Relaxed structures: AlSb/AlAs0.4375Sb0.5625 on InP0.75Sb0.25(001)

Each layer is strained to the substrate's lattice, and an alloy is one quasirandom cell.

Bulk AlAs0.4375Sb0.5625, strained in its (001) plane (16 Al, 7 As and 9 Sb atoms), relaxed in r2SCAN+rVV10:
32
Lattice="8.5503 0 0 0 8.5503 0 0 0 11.6717" pbc="T T T"
Al 0.029 4.271 0.532
Al 0.108 0.013 0.617
Al 4.257 4.146 0.635
Al 4.156 0.12 0.717
As 2.097 0.049 2.116
Sb 6.441 0.038 2.127
Sb 2.106 4.247 2.141
Sb 6.453 4.234 2.131
Al 2.129 6.532 3.501
Al 2.027 2.039 3.619
Al 6.413 6.416 3.646
Al 6.545 2.129 3.76
As 0.069 2.117 5.14
Sb 4.231 2.121 5.129
Sb 0.054 6.426 5.139
Sb 4.213 6.431 5.136
Al 0.111 0.113 6.599
Al 0.126 4.156 6.575
Al 4.153 0.006 6.712
Al 4.138 4.269 6.685
As 2.093 0.032 8.099
Sb 6.444 0.033 8.068
As 2.093 4.241 8.096
Sb 6.443 4.24 8.07
Al 2.03 6.412 9.393
Al 2.12 2.135 9.488
Al 6.544 6.427 9.568
Al 6.415 2.119 9.666
As 0.046 2.122 10.909
As 4.219 2.112 10.898
As 0.066 6.433 10.919
Sb 4.236 6.427 10.915

A superlattice of the two layers (48 Al, 9 As and 39 Sb atoms), relaxed in r2SCAN:
96
Lattice="8.5503 0 0 0 8.5503 0 0 0 36.3445" pbc="T T T"
Al 0.026 4.173 0.732
Al 8.548 0.094 0.779
Al 4.25 4.269 0.81
Al 4.282 0.008 0.862
Sb 6.434 4.258 2.314
Sb 2.116 0.016 2.371
Sb 6.438 0.017 2.377
Sb 2.115 4.256 2.362
Al 2.137 2.138 3.943
Al 6.414 2.154 3.927
Al 2.114 6.41 3.906
Al 6.439 6.397 3.891
Sb 4.28 6.408 5.441
Sb 4.28 2.142 5.489
Sb 8.547 2.142 5.494
Sb 8.548 6.408 5.489
Al 4.276 4.287 7.034
Al 4.278 8.538 7.028
Al 8.548 8.549 7.046
Al 0.001 4.276 7.052
Sb 2.143 4.278 8.601
Sb 6.409 4.278 8.602
Sb 2.142 8.548 8.601
Sb 6.409 8.547 8.602
Al 2.139 2.141 10.163
Al 6.412 2.138 10.161
Al 2.139 6.41 10.166
Al 6.412 6.412 10.163
Sb 4.278 2.144 11.724
Sb 8.549 2.143 11.728
Sb 4.278 6.407 11.724
Sb 8.548 6.407 11.723
Al 4.273 0.001 13.271
Al 4.287 4.276 13.296
Al 8.539 4.28 13.302
Al 0.003 8.546 13.278
Sb 2.141 4.281 14.843
Sb 2.143 8.545 14.835
Sb 6.409 8.546 14.827
Sb 6.409 4.282 14.889
Al 2.137 2.136 16.388
Al 6.412 2.107 16.413
Al 2.154 6.415 16.408
Al 6.399 6.446 16.434
Sb 0.011 2.111 17.955
Sb 4.263 2.109 17.959
Sb 0.013 6.445 17.958
Sb 4.264 6.44 18.014
Al 4.287 4.247 19.502
Al 8.54 4.278 19.46
Al 0.093 0.003 19.565
Al 4.175 0.029 19.602
As 2.116 0.03 21.011
Sb 2.12 4.259 21.002
Sb 6.427 0.021 21.056
Sb 6.434 4.25 21.062
Al 2.127 6.521 22.402
Al 2.053 2.045 22.488
Al 6.414 6.416 22.582
Al 6.528 2.129 22.66
As 0.079 2.118 24.003
Sb 4.228 2.122 24.03
Sb 0.062 6.423 24.043
Sb 4.205 6.428 24.041
Al 0.115 0.121 25.477
Al 0.128 4.147 25.456
Al 4.148 0.007 25.602
Al 4.134 4.267 25.578
Sb 6.446 0.036 26.945
Sb 6.444 4.239 26.949
As 2.09 0.035 26.977
As 2.089 4.237 26.974
Al 2.03 6.412 28.258
Al 2.119 2.135 28.356
Al 6.547 6.427 28.441
Al 6.416 2.121 28.541
As 0.054 2.123 29.772
As 4.211 2.113 29.76
As 0.074 6.433 29.78
Sb 4.23 6.425 29.779
Al 0.117 0.014 31.14
Al 0.042 4.271 31.059
Al 4.142 0.122 31.243
Al 4.24 4.142 31.166
Sb 6.441 0.041 32.612
Sb 6.453 4.229 32.62
As 2.092 0.053 32.658
Sb 2.101 4.246 32.694
Al 2.128 6.539 34.047
Al 6.413 6.417 34.106
Al 2.014 2.035 34.175
Al 6.551 2.127 34.237
Sb 4.266 2.114 35.622
Sb 0.014 6.432 35.636
Sb 4.254 6.438 35.629
As 0.024 2.11 35.673
